Relaxed structures from a DFT study of an O vacancy near the interface of amorphous ZrO2 on amorphous SiO2

They can include metastable forms and reference structures, such as a clean host or a free molecule. Learned potentials proposed many of the starting structures, and made any amorphous part.

A periodic cell (O149Si35Zr40, charge +1, net moment 1 μB), relaxed in r2SCAN:
224
Lattice="11 0 0 0 11 0 0 0 24.5741" pbc="T T T"
O 7.043 3.671 0.109
Zr 8.056 7.359 0.071
Si 8.007 2.349 0.192
Zr 3.252 10.758 0.241
O 0.73 8.662 0.428
O 1.228 3.276 0.562
O 7.052 1.223 0.94
Zr 4.336 7.601 0.912
O 9.333 2.785 1.051
Zr 10.636 4.666 1.147
Zr 10.777 10.288 1.233
O 1.554 0.287 1.287
O 8.742 5.792 1.348
O 6.265 7.994 1.25
O 9.035 8.702 1.409
Zr 7.281 10.069 1.506
O 3.958 0.848 1.875
O 9.102 0.148 2.038
O 3.315 9.217 1.958
Zr 2.272 2.157 2.104
O 0.626 5.962 2.317
O 4.237 3.324 2.44
O 3.463 6.678 2.503
Zr 5.707 1.925 2.668
O 5.829 10.783 2.933
O 0.29 1.764 3.018
O 7.416 2.997 2.962
Zr 7.878 4.984 3.038
O 0.256 9.141 2.965
Zr 9.313 1.944 3.136
O 9.82 4.181 3.219
Zr 1.725 7.684 3.275
O 1.887 3.724 3.449
O 7.592 9.197 3.362
Zr 9.403 8.336 3.477
Zr 3.887 4.971 3.649
O 5.929 5.473 3.57
Zr 3.685 10.475 3.562
O 2.603 1.094 3.99
O 8.321 6.659 4.178
O 8.242 0.636 4.424
Zr 0.444 5.052 4.364
O 10.949 7.195 4.553
O 2.733 8.824 4.611
O 5.471 1.699 4.658
O 2.27 6.059 4.696
Zr 6.707 10.215 4.886
Zr 1.135 2.16 5.033
O 9.955 2.368 5.274
O 4.698 10.254 5.276
O 3.97 3.953 5.43
O 7.561 4.433 5.438
O 9.319 9.107 5.427
Zr 6.585 6.309 5.491
O 6.219 8.288 5.497
O 0.337 0.249 5.69
O 4.573 6.373 5.742
O 1.361 3.966 6.009
O 10.184 5.335 6.102
Zr 9.274 0.432 6.16
Zr 4.523 2.209 6.339
Zr 4.21 8.435 6.255
Zr 9.927 7.366 6.364
Zr 8.993 3.722 6.561
O 2.506 1.678 6.72
Zr 2.807 5.261 6.694
O 7.368 10.696 6.785
O 8.035 6.744 7.08
Zr 0.99 10.156 7.187
O 8.461 1.891 7.319
O 0.496 8.13 7.409
O 2.926 9.802 7.372
O 4.958 0.608 7.613
O 3.155 7.117 7.625
O 5.986 2.902 7.687
O 9.982 10.431 7.886
O 5.16 8.765 8.048
O 3.454 3.794 8.093
Zr 6.856 0.989 8.307
O 0.065 2.979 8.311
O 1.23 5.585 8.293
O 8.875 4.346 8.529
O 5.676 5.785 8.455
Zr 1.926 2.308 8.581
O 1.196 0.338 8.835
Zr 7.694 6.019 8.979
Zr 3.995 10.499 9.039
Zr 1.787 7.412 9.12
Zr 5.167 3.917 9.332
Zr 10.821 4.631 9.403
Zr 4.906 7.468 9.519
O 9.645 6.555 9.611
O 3.481 1.478 9.673
O 6.103 10.492 9.688
O 8.482 1.042 9.821
O 3.227 8.722 9.816
Zr 10.262 10.821 9.853
O 7.008 7.608 10.019
O 0.466 8.903 10.024
O 6.041 2.192 10.23
O 3.422 6.166 10.17
O 6.972 4.572 10.313
O 1.401 3.661 10.544
Zr 8.019 2.848 10.759
O 0.934 6.377 10.926
O 9.103 9.341 10.883
Zr 10.328 7.683 11.043
O 9.807 3.827 11.115
Zr 7.071 9.482 11.064
O 10.945 1.052 11.198
O 4.087 3.821 11.151
O 5.201 8.421 11.496
O 3.981 10.722 11.463
Zr 4.232 1.806 11.612
Zr 2.588 5.145 11.688
Zr 0.249 2.736 12.112
Si 4.203 9.392 12.335
O 7.233 10.861 12.445
O 2.404 2.042 12.548
O 7.955 2.371 12.649
O 2.854 8.733 12.956
O 5.47 1.697 13.14
O 9.857 7.181 13.116
Si 7.003 1.216 13.293
O 1.03 4.422 13.305
O 3.503 5.961 13.281
O 7.356 8.206 13.324
O 5.101 9.728 13.683
Si 1.874 1.496 14.01
O 0.329 1.909 13.964
Si 8.433 7.25 14.05
O 2.06 10.916 14.076
Si 2.2 9.359 14.307
O 7.809 5.834 14.425
O 0.711 8.724 14.396
Si 6.121 8.708 14.385
O 9.688 4.108 14.534
Si 4.342 6.04 14.644
Si 10.743 7.502 14.606
O 5.388 7.315 14.702
O 7.405 0.967 14.835
Si 0.271 4.546 14.754
O 5.1 4.61 14.839
O 2.783 2.216 15.109
O 0.418 6.16 15.07
O 9.312 7.865 15.294
Si 8.429 4.664 15.411
O 7.004 9.446 15.52
O 3.035 9.107 15.654
O 7.216 3.74 15.961
O 3.472 6.233 16.013
Si 7.673 10.889 15.984
O 0.743 3.87 16.131
Si 5.594 3.845 16.189
O 9.249 10.933 16.387
O 4.949 2.376 16.462
Si 3.392 1.934 16.576
O 9.159 5.328 16.675
O 3.048 0.41 16.957
O 0.328 1.404 17.092
Si 3.332 9.837 17.08
O 6.952 0.279 17.365
Si 0.93 2.896 17.411
O 5.053 4.728 17.459
Si 4.164 6.099 17.481
O 4.867 9.8 17.485
Si 9.991 0.659 17.648
O 2.536 2.818 17.636
O 5.242 7.265 17.77
Si 8.95 5.7 18.227
O 2.482 9.02 18.17
Si 6.117 10.309 18.332
O 9.145 1.838 18.404
O 7.608 6.519 18.374
O 3.026 6.376 18.603
O 10.205 6.588 18.688
O 0.196 3.413 18.766
O 6.929 8.981 18.769
O 10.285 10.544 18.783
Si 6.426 7.449 18.852
O 8.76 4.353 19.079
Si 9.695 3.071 19.316
Si 2.625 7.827 19.266
O 5.802 0.146 19.669
O 1.203 7.68 19.946
Si 10.672 7.25 20.082
Si 9.795 10.19 20.294
O 5.967 7.035 20.35
O 3.71 8.306 20.383
O 9.821 8.583 20.445
O 8.293 10.711 20.585
Si 6.873 0.441 20.846
O 9.606 2.756 20.909
O 7.102 2.026 20.968
O 10.487 6.143 21.256
Si 4.751 7.486 21.329
O 10.815 10.925 21.321
Si 8.261 2.767 21.824
O 3.934 6.221 21.908
O 7.742 4.248 22.2
O 6.207 10.919 22.215
O 5.394 8.425 22.501
O 1.076 7.478 22.724
Si 0.378 0.334 22.773
O 0.959 1.865 22.786
Si 10.705 6.556 22.814
O 5.167 4.171 22.939
O 2.567 4.092 22.965
Si 3.849 5.108 23.098
O 1.668 10.27 23.081
O 8.454 1.976 23.24
Si 6.088 9.7 23.239
O 9.464 7.444 23.299
Si 6.665 4.584 23.374
Si 1.949 2.785 23.707
Si 1.583 8.665 23.659
O 6.762 6.13 23.75
O 10.839 5.332 23.863
O 10.373 0.03 23.972
O 3.157 8.634 24.048
O 7.496 9.356 23.969
O 3.086 1.77 24.274
O 3.888 5.917 24.493
O 5.229 10.19 24.545

A periodic cell (O149Si35Zr40, charge +2), relaxed in r2SCAN:
224
Lattice="11 0 0 0 11 0 0 0 24.5741" pbc="T T T"
O 7.044 3.679 0.139
Zr 8.057 7.372 0.063
Si 8.012 2.352 0.199
Zr 3.248 10.746 0.252
O 0.729 8.637 0.448
O 1.205 3.282 0.574
O 7.052 1.224 0.945
Zr 4.34 7.589 0.922
O 9.336 2.798 1.068
Zr 10.641 4.693 1.148
Zr 10.766 10.257 1.247
O 1.552 0.255 1.329
O 8.751 5.774 1.313
O 6.264 8.004 1.281
O 9.032 8.688 1.442
Zr 7.288 10.067 1.519
O 3.955 0.834 1.891
O 9.103 0.155 2.041
O 3.317 9.202 1.99
Zr 2.246 2.138 2.091
O 4.188 3.305 2.438
O 0.597 5.989 2.381
O 3.442 6.668 2.513
Zr 5.697 1.925 2.666
O 7.418 2.975 2.97
Zr 7.829 4.966 2.961
O 0.245 9.119 3.002
O 5.842 10.795 2.95
O 0.304 1.72 3.06
Zr 9.333 1.942 3.133
O 9.809 4.205 3.232
Zr 1.736 7.701 3.296
O 7.622 9.227 3.4
O 1.807 3.701 3.46
O 5.881 5.44 3.529
Zr 9.401 8.306 3.532
Zr 3.831 4.942 3.626
Zr 3.709 10.471 3.57
O 2.642 1.111 4.018
O 8.268 6.629 4.096
O 8.291 0.647 4.449
Zr 0.344 5.107 4.414
O 10.937 7.179 4.635
O 2.755 8.819 4.644
O 5.493 1.721 4.669
O 2.22 6.055 4.696
Zr 6.724 10.234 4.909
Zr 1.198 2.124 5.067
O 10.038 2.453 5.263
O 4.717 10.273 5.288
O 3.927 3.943 5.422
O 7.518 4.425 5.414
Zr 6.566 6.31 5.427
O 6.197 8.296 5.485
O 9.313 9.045 5.5
O 0.376 0.254 5.674
O 4.557 6.365 5.781
O 1.282 3.992 5.929
O 10.124 5.355 6.14
Zr 9.322 0.42 6.17
Zr 4.228 8.454 6.276
Zr 4.553 2.227 6.356
Zr 8.932 3.715 6.547
Zr 9.907 7.362 6.539
O 2.507 1.709 6.732
Zr 2.811 5.267 6.704
O 7.412 10.685 6.801
O 7.913 6.732 7.067
Zr 1.079 10.17 7.176
O 8.494 1.879 7.285
O 0.613 8.165 7.342
O 3.019 9.856 7.335
O 4.999 0.633 7.638
O 6.035 2.924 7.682
O 3.209 7.102 7.724
O 10.052 10.441 7.871
O 3.485 3.801 8.076
O 5.194 8.763 8.113
O 1.277 5.552 8.189
Zr 6.91 0.984 8.326
O 0.098 2.964 8.265
O 8.833 4.326 8.537
O 5.675 5.844 8.629
Zr 1.94 2.308 8.66
O 1.287 0.327 8.835
Zr 7.749 6.021 8.995
O 9.85 6.654 8.977
Zr 1.606 7.393 9.149
Zr 4.057 10.507 9.061
Zr 10.832 4.644 9.321
Zr 5.202 3.878 9.355
Zr 4.63 7.42 9.442
O 3.551 1.513 9.682
O 6.239 10.466 9.68
O 8.55 1.125 9.787
O 3.061 8.783 9.753
Zr 10.319 10.868 9.847
O 0.302 8.871 9.951
O 6.07 2.188 10.244
O 3.18 6.229 10.231
O 6.986 4.575 10.317
O 7.837 7.472 10.439
O 1.399 3.656 10.504
Zr 8.044 2.875 10.762
O 0.656 6.304 10.802
Zr 9.969 7.661 10.791
O 9.177 9.573 11.007
O 0.072 1.124 11.114
O 4.077 3.854 11.141
O 9.809 3.891 11.064
Zr 7.156 9.482 11.13
O 5.22 8.364 11.301
O 4.064 10.706 11.39
Zr 4.24 1.825 11.639
Zr 2.506 5.111 11.721
Zr 0.206 2.765 12.111
Si 4.245 9.335 12.22
O 7.257 10.9 12.431
O 2.409 2.089 12.527
O 8.033 2.381 12.656
O 2.902 8.702 12.862
O 9.833 7.177 12.963
O 5.518 1.737 13.13
Si 7.051 1.248 13.298
O 1.021 4.411 13.288
O 3.462 5.947 13.276
O 7.333 8.201 13.267
O 5.156 9.67 13.547
O 0.315 1.866 13.918
Si 8.439 7.23 13.934
O 2.12 10.908 13.947
Si 1.869 1.482 13.967
Si 2.233 9.349 14.207
O 7.809 5.827 14.348
O 0.739 8.729 14.265
Si 10.747 7.523 14.442
Si 6.124 8.68 14.357
O 9.687 4.109 14.512
Si 4.319 6.029 14.634
Si 0.257 4.574 14.743
O 5.375 7.299 14.673
O 7.433 0.967 14.832
O 5.073 4.596 14.812
O 0.405 6.192 14.973
O 2.752 2.197 15.085
O 9.324 7.883 15.15
Si 8.413 4.678 15.37
O 6.986 9.445 15.484
O 3.051 9.116 15.571
O 7.203 3.746 15.915
O 3.463 6.232 16.007
Si 7.674 10.873 15.977
O 0.74 3.902 16.115
Si 5.58 3.833 16.16
O 4.93 2.363 16.425
O 9.243 10.899 16.399
Si 3.373 1.916 16.551
O 9.128 5.367 16.632
O 3.022 0.39 16.919
Si 3.325 9.816 17.025
O 0.302 1.419 17.053
O 6.937 0.271 17.345
Si 0.915 2.903 17.387
O 5.051 4.715 17.434
Si 4.159 6.083 17.474
O 4.856 9.801 17.457
Si 9.989 0.652 17.642
O 2.521 2.806 17.608
O 5.231 7.255 17.768
O 2.486 8.97 18.103
Si 8.936 5.703 18.198
Si 6.097 10.31 18.318
O 9.133 1.822 18.402
O 7.603 6.528 18.377
O 3.022 6.346 18.6
O 0.181 3.413 18.744
O 10.2 6.57 18.676
O 6.906 8.983 18.766
O 10.314 10.558 18.791
Si 6.413 7.449 18.851
O 8.741 4.343 19.028
Si 2.62 7.809 19.236
Si 9.68 3.071 19.295
O 5.799 0.156 19.656
O 1.195 7.683 19.919
Si 10.668 7.247 20.062
Si 9.799 10.188 20.289
O 5.958 7.036 20.352
O 3.695 8.294 20.365
O 9.815 8.579 20.428
O 8.297 10.718 20.57
Si 6.874 0.441 20.833
O 9.591 2.779 20.896
O 7.095 2.027 20.982
O 10.492 6.148 21.251
Si 4.737 7.486 21.322
O 10.807 10.905 21.345
Si 8.256 2.776 21.824
O 3.928 6.223 21.921
O 7.735 4.254 22.22
O 6.214 10.909 22.206
O 5.376 8.426 22.505
O 1.078 7.492 22.718
Si 0.371 0.327 22.788
O 0.951 1.859 22.801
Si 10.711 6.567 22.803
O 2.563 4.088 22.982
O 5.163 4.17 22.965
Si 3.845 5.108 23.107
O 1.669 10.271 23.115
O 8.463 1.993 23.248
Si 6.079 9.7 23.234
O 9.465 7.446 23.298
Si 6.66 4.587 23.394
Si 1.932 2.787 23.718
Si 1.582 8.66 23.675
O 6.749 6.133 23.784
O 10.861 5.358 23.877
O 10.377 0.023 24
O 7.485 9.356 23.982
O 3.154 8.629 24.077
O 3.053 1.775 24.329
O 3.879 5.912 24.509
O 5.22 10.197 24.543

A periodic cell (O149Si35Zr40), relaxed in r2SCAN:
224
Lattice="11 0 0 0 11 0 0 0 24.5741" pbc="T T T"
O 7.028 3.722 0.069
Zr 8.032 7.384 0.099
Si 7.993 2.408 0.188
Zr 3.269 10.795 0.254
O 0.743 8.719 0.502
O 1.2 3.306 0.56
O 7.037 1.288 0.935
Zr 4.312 7.601 0.924
O 9.3 2.838 1.086
Zr 10.6 4.682 1.172
O 6.229 8.019 1.226
O 1.57 0.321 1.287
Zr 10.766 10.373 1.294
O 9.025 8.758 1.387
O 8.698 5.894 1.499
Zr 7.245 10.122 1.492
O 3.953 0.902 1.905
O 9.033 0.172 2.032
O 3.344 9.269 1.958
Zr 2.225 2.174 2.114
O 0.616 5.955 2.322
O 4.166 3.385 2.533
O 3.437 6.708 2.525
Zr 5.661 1.982 2.751
O 0.208 1.619 3.005
O 7.377 3.055 3.014
O 0.195 9.178 2.987
O 5.826 10.818 2.968
Zr 9.254 1.946 3.154
Zr 7.855 5.043 3.209
O 9.805 4.189 3.255
Zr 1.672 7.724 3.267
O 7.511 9.127 3.306
Zr 9.333 8.308 3.417
O 1.655 3.625 3.464
Zr 3.711 10.493 3.567
Zr 3.91 5.056 3.743
O 5.922 5.488 3.714
O 2.559 1.074 3.995
O 8.171 0.632 4.415
Zr 0.352 5.085 4.391
O 8.338 6.676 4.369
O 10.922 7.201 4.485
O 2.703 8.832 4.588
O 5.345 1.73 4.693
O 2.176 6.053 4.681
Zr 6.706 10.096 4.907
Zr 1.118 2.06 5.061
O 9.973 2.385 5.256
O 9.199 9.142 5.339
O 4.704 10.195 5.283
O 3.818 3.883 5.425
O 7.609 4.429 5.536
O 6.163 8.169 5.541
O 0.262 0.207 5.663
O 4.451 6.295 5.697
Zr 6.508 6.203 5.791
O 1.208 3.935 5.907
O 10.149 5.38 6.096
Zr 9.192 0.41 6.153
Zr 9.808 7.393 6.298
Zr 4.134 8.392 6.257
Zr 4.428 2.187 6.435
O 2.375 1.616 6.736
Zr 9.065 3.68 6.67
Zr 2.723 5.188 6.715
O 7.298 10.674 6.782
O 8.059 6.8 7.17
Zr 0.912 10.178 7.213
O 8.368 1.877 7.269
O 0.431 8.132 7.273
O 2.823 9.711 7.434
O 4.866 0.551 7.645
O 3.145 7.037 7.607
O 5.884 2.882 7.712
O 9.884 10.386 7.842
O 5.098 8.742 8.018
O 3.377 3.698 8.061
O 1.174 5.565 8.13
O 0.035 3.033 8.19
O 5.796 5.759 8.197
Zr 6.761 0.98 8.349
O 8.82 4.262 8.614
Zr 1.832 2.246 8.69
O 1.022 0.373 8.831
Zr 1.634 7.447 8.947
Zr 7.751 6.033 9.069
Zr 3.997 10.373 9.11
Zr 5.083 3.993 9.393
Zr 10.831 4.639 9.427
Zr 4.875 7.372 9.472
O 9.706 6.471 9.623
O 3.397 1.335 9.688
O 6.05 10.459 9.733
O 8.426 1.101 9.769
O 3.161 8.528 9.799
O 0.394 8.918 9.869
Zr 10.144 10.762 9.852
O 6.925 7.603 9.955
O 3.761 5.787 10.076
O 5.979 2.214 10.209
O 6.861 4.63 10.334
O 1.381 3.551 10.483
O 1.066 6.254 10.635
Zr 7.981 2.895 10.725
O 9.057 9.273 10.836
O 9.82 3.773 11.101
O 10.855 0.983 11.201
O 4.001 3.664 11.219
Zr 10.406 7.649 11.164
Zr 7.048 9.379 11.16
O 5.093 8.317 11.449
O 3.885 10.59 11.472
Zr 4.208 1.68 11.62
Zr 2.592 5.093 11.66
Zr 0.225 2.646 12.131
O 7.342 10.927 12.319
Si 4.189 9.294 12.389
O 2.36 1.904 12.55
O 7.923 2.437 12.618
O 0.438 7.586 12.826
O 5.481 1.611 13.118
O 7.31 8.221 13.095
Si 7.045 1.211 13.242
O 3.489 5.95 13.211
O 2.928 8.686 13.193
O 1.027 4.362 13.262
Si 8.548 7.074 13.29
O 5.249 9.71 13.58
Si 1.852 1.418 14.042
O 0.307 1.852 13.981
O 7.785 5.853 14.12
O 2.025 10.852 14.196
Si 6.241 8.64 14.289
Si 0.064 7.543 14.396
O 9.469 7.797 14.494
O 9.683 4.174 14.567
Si 4.357 6.062 14.564
O 5.435 7.287 14.582
Si 2.32 9.334 14.562
Si 0.272 4.569 14.729
O 7.493 0.908 14.762
O 5.05 4.605 14.766
O 2.793 2.16 15.105
O 0.45 6.134 15.067
O 0.964 8.672 15.106
Si 8.376 4.866 15.263
O 7.1 9.364 15.453
O 3.408 9.258 15.752
O 7.234 3.855 15.854
Si 7.7 10.824 15.921
O 3.553 6.336 15.965
O 0.727 3.823 16.089
Si 5.627 3.902 16.113
O 5.005 2.429 16.403
O 9.244 10.875 16.435
O 8.906 5.704 16.549
Si 3.462 1.979 16.563
O 3.235 0.483 17.09
O 0.378 1.355 17.078
O 6.842 0.237 17.224
Si 3.417 9.904 17.228
Si 0.966 2.869 17.363
O 5.084 4.769 17.393
Si 4.319 6.211 17.398
Si 10.054 0.591 17.649
O 2.573 2.865 17.591
O 5.55 7.241 17.614
O 4.826 9.696 17.922
Si 8.955 5.73 18.153
O 2.378 9.118 18.185
Si 6.212 10.319 18.372
O 9.203 1.727 18.459
O 3.252 6.571 18.563
O 0.254 3.357 18.74
O 10.293 6.479 18.655
O 7.114 9.024 18.74
O 8.802 4.251 18.762
O 7.75 6.518 18.811
O 10.383 10.486 18.788
Si 6.533 7.514 18.869
Si 9.736 3.05 19.242
Si 2.632 7.918 19.255
O 5.99 0.218 19.677
O 1.25 7.545 19.926
Si 10.706 7.177 20.048
O 5.848 7.217 20.305
Si 9.891 10.149 20.297
O 9.898 8.54 20.42
O 3.592 8.454 20.464
O 8.416 10.709 20.656
Si 7.015 0.476 20.881
O 9.646 2.904 20.866
O 7.206 2.064 20.988
O 10.491 6.13 21.279
Si 4.671 7.609 21.332
O 10.904 10.889 21.335
Si 8.332 2.863 21.82
O 3.902 6.308 21.916
O 7.753 4.327 22.176
O 6.29 10.973 22.229
O 5.355 8.509 22.516
Si 0.403 0.348 22.795
O 0.968 1.886 22.793
Si 10.659 6.598 22.825
O 1.029 7.526 22.777
O 5.162 4.237 22.878
O 2.557 4.131 22.964
Si 3.838 5.159 23.073
O 1.695 10.302 23.138
O 8.532 2.086 23.248
Si 6.096 9.757 23.24
Si 6.656 4.638 23.338
O 9.41 7.483 23.288
Si 1.947 2.821 23.712
O 6.747 6.175 23.746
Si 1.571 8.697 23.716
O 10.76 5.387 23.908
O 10.39 0.054 23.993
O 7.485 9.381 23.987
O 3.153 8.646 24.077
O 3.086 1.819 24.296
O 3.881 5.924 24.494
O 5.245 10.283 24.54

A periodic cell (O149Si35Zr40, charge +1, net moment 1 μB), relaxed in r2SCAN:
224
Lattice="11 0 0 0 11 0 0 0 24.5741" pbc="T T T"
O 7.023 3.728 0.074
Zr 8.036 7.391 0.074
Si 7.985 2.411 0.191
Zr 3.264 10.798 0.245
O 0.743 8.715 0.484
O 1.203 3.305 0.55
O 7.03 1.294 0.948
Zr 4.32 7.605 0.912
O 9.299 2.844 1.079
Zr 10.616 4.685 1.157
O 6.237 8.018 1.225
O 1.568 0.323 1.285
Zr 10.765 10.368 1.264
O 9.026 8.762 1.376
O 8.712 5.89 1.463
Zr 7.244 10.12 1.484
O 3.952 0.901 1.898
O 9.042 0.176 2.022
O 3.322 9.259 1.964
Zr 2.232 2.18 2.099
O 0.625 5.967 2.315
O 4.177 3.385 2.52
O 3.445 6.707 2.517
Zr 5.668 1.981 2.734
O 0.22 1.647 3.006
O 7.382 3.061 3.007
O 0.203 9.188 2.971
O 5.817 10.816 2.963
Zr 9.26 1.952 3.135
O 9.81 4.201 3.243
Zr 7.866 5.045 3.153
Zr 1.683 7.739 3.244
O 7.517 9.146 3.303
Zr 9.341 8.325 3.402
O 1.676 3.645 3.454
Zr 3.705 10.495 3.557
Zr 3.913 5.057 3.719
O 5.932 5.489 3.685
O 2.572 1.088 3.995
O 8.33 6.681 4.334
O 8.173 0.646 4.405
Zr 0.36 5.101 4.371
O 10.927 7.216 4.472
O 2.705 8.831 4.594
O 5.368 1.728 4.689
O 2.184 6.059 4.68
Zr 6.7 10.124 4.891
Zr 1.118 2.074 5.037
O 9.972 2.395 5.248
O 9.208 9.154 5.33
O 4.694 10.209 5.284
O 3.821 3.884 5.417
O 7.607 4.434 5.536
O 6.168 8.196 5.528
O 0.259 0.222 5.644
Zr 6.53 6.223 5.717
O 4.473 6.3 5.672
O 1.205 3.939 5.904
Zr 9.19 0.431 6.139
O 10.155 5.397 6.074
Zr 4.152 8.395 6.238
Zr 9.819 7.411 6.275
Zr 4.431 2.183 6.406
Zr 9.074 3.701 6.644
O 2.373 1.61 6.733
Zr 2.73 5.187 6.687
O 7.299 10.698 6.772
O 8.067 6.812 7.149
Zr 0.912 10.204 7.194
O 8.382 1.898 7.278
O 0.429 8.151 7.279
O 2.808 9.68 7.458
O 4.865 0.556 7.639
O 3.187 7.021 7.599
O 5.879 2.888 7.697
O 9.889 10.395 7.832
O 5.107 8.752 8.015
O 3.374 3.713 8.06
O 1.17 5.591 8.125
O 0.046 3.051 8.224
O 5.79 5.766 8.221
Zr 6.762 1.004 8.326
O 8.853 4.307 8.592
Zr 1.843 2.262 8.669
O 1.013 0.389 8.821
Zr 1.685 7.465 8.897
Zr 7.742 6.028 9.029
Zr 3.993 10.379 9.093
Zr 5.086 3.997 9.383
Zr 10.843 4.666 9.439
Zr 4.901 7.379 9.466
O 3.395 1.344 9.681
O 9.659 6.473 9.738
O 6.064 10.469 9.719
O 8.427 1.097 9.771
O 3.192 8.525 9.814
Zr 10.136 10.816 9.831
O 0.44 8.945 9.874
O 6.956 7.6 9.977
O 3.779 5.799 10.083
O 5.984 2.217 10.198
O 6.88 4.626 10.327
O 1.388 3.593 10.502
O 1.098 6.318 10.623
Zr 7.98 2.899 10.731
O 9.074 9.285 10.851
O 9.815 3.784 11.108
Zr 10.462 7.737 11.091
Zr 7.037 9.409 11.119
O 10.865 1.003 11.191
O 4.009 3.671 11.215
O 3.883 10.592 11.444
O 5.126 8.33 11.458
Zr 4.197 1.688 11.61
Zr 2.61 5.11 11.642
Zr 0.233 2.666 12.131
O 7.331 10.9 12.35
Si 4.17 9.295 12.359
O 2.357 1.904 12.547
O 7.911 2.425 12.617
O 0.259 7.543 12.869
O 5.469 1.602 13.108
O 2.895 8.679 13.148
Si 7.03 1.204 13.248
O 3.488 5.936 13.23
O 7.309 8.217 13.153
O 1.016 4.367 13.281
Si 8.447 7.125 13.592
O 5.198 9.725 13.579
Si 1.845 1.413 14.037
O 0.301 1.852 13.973
O 7.771 5.806 14.214
O 2.009 10.841 14.179
Si 6.17 8.676 14.316
Si 0.062 7.516 14.464
Si 2.329 9.328 14.538
O 9.677 4.135 14.578
Si 4.353 6.044 14.584
O 5.421 7.289 14.585
O 9.46 7.813 14.651
O 7.468 0.922 14.774
Si 0.273 4.534 14.75
O 5.081 4.604 14.786
O 2.781 2.15 15.104
O 0.422 6.104 15.111
O 0.984 8.652 15.103
Si 8.389 4.771 15.338
O 7.059 9.386 15.46
O 3.425 9.24 15.717
O 7.229 3.786 15.896
Si 7.681 10.845 15.938
O 3.554 6.311 15.985
O 0.719 3.796 16.11
Si 5.615 3.87 16.139
O 4.988 2.4 16.403
O 9.23 10.874 16.428
Si 3.445 1.951 16.563
O 8.926 5.635 16.589
O 3.208 0.45 17.064
O 0.37 1.332 17.087
O 6.84 0.253 17.248
Si 3.42 9.876 17.205
Si 0.961 2.84 17.386
O 5.079 4.738 17.415
Si 4.315 6.181 17.424
O 2.568 2.834 17.602
O 5.542 7.218 17.626
Si 10.041 0.576 17.656
O 4.835 9.689 17.888
Si 8.965 5.705 18.198
O 2.39 9.073 18.15
Si 6.206 10.313 18.38
O 9.197 1.719 18.464
O 3.246 6.536 18.584
O 10.302 6.472 18.663
O 7.112 9.015 18.73
O 0.253 3.334 18.76
O 8.803 4.239 18.824
O 7.751 6.512 18.805
O 10.355 10.46 18.784
Si 6.533 7.506 18.875
Si 9.739 3.024 19.271
Si 2.636 7.901 19.254
O 5.968 0.192 19.694
O 1.249 7.561 19.928
Si 10.711 7.176 20.055
O 5.86 7.214 20.314
Si 9.874 10.136 20.301
O 3.605 8.452 20.447
O 9.887 8.527 20.43
O 8.399 10.694 20.665
Si 7.001 0.47 20.889
O 9.653 2.864 20.891
O 7.201 2.057 20.978
O 10.503 6.119 21.276
Si 4.675 7.61 21.331
O 10.9 10.886 21.32
Si 8.324 2.845 21.826
O 3.901 6.312 21.913
O 7.76 4.315 22.179
O 6.274 10.986 22.243
O 5.352 8.513 22.516
Si 0.406 0.35 22.775
O 0.975 1.886 22.777
Si 10.677 6.595 22.818
O 1.045 7.523 22.762
O 5.164 4.238 22.872
O 2.561 4.134 22.959
Si 3.841 5.161 23.068
O 1.697 10.303 23.126
Si 6.089 9.76 23.243
O 8.508 2.066 23.254
Si 6.658 4.637 23.334
O 9.428 7.481 23.282
Si 1.95 2.822 23.699
O 6.753 6.177 23.732
Si 1.577 8.698 23.7
O 10.783 5.385 23.899
O 10.392 0.06 23.974
O 7.485 9.386 23.98
O 3.157 8.653 24.073
O 3.086 1.82 24.292
O 3.888 5.929 24.489
O 5.245 10.272 24.555
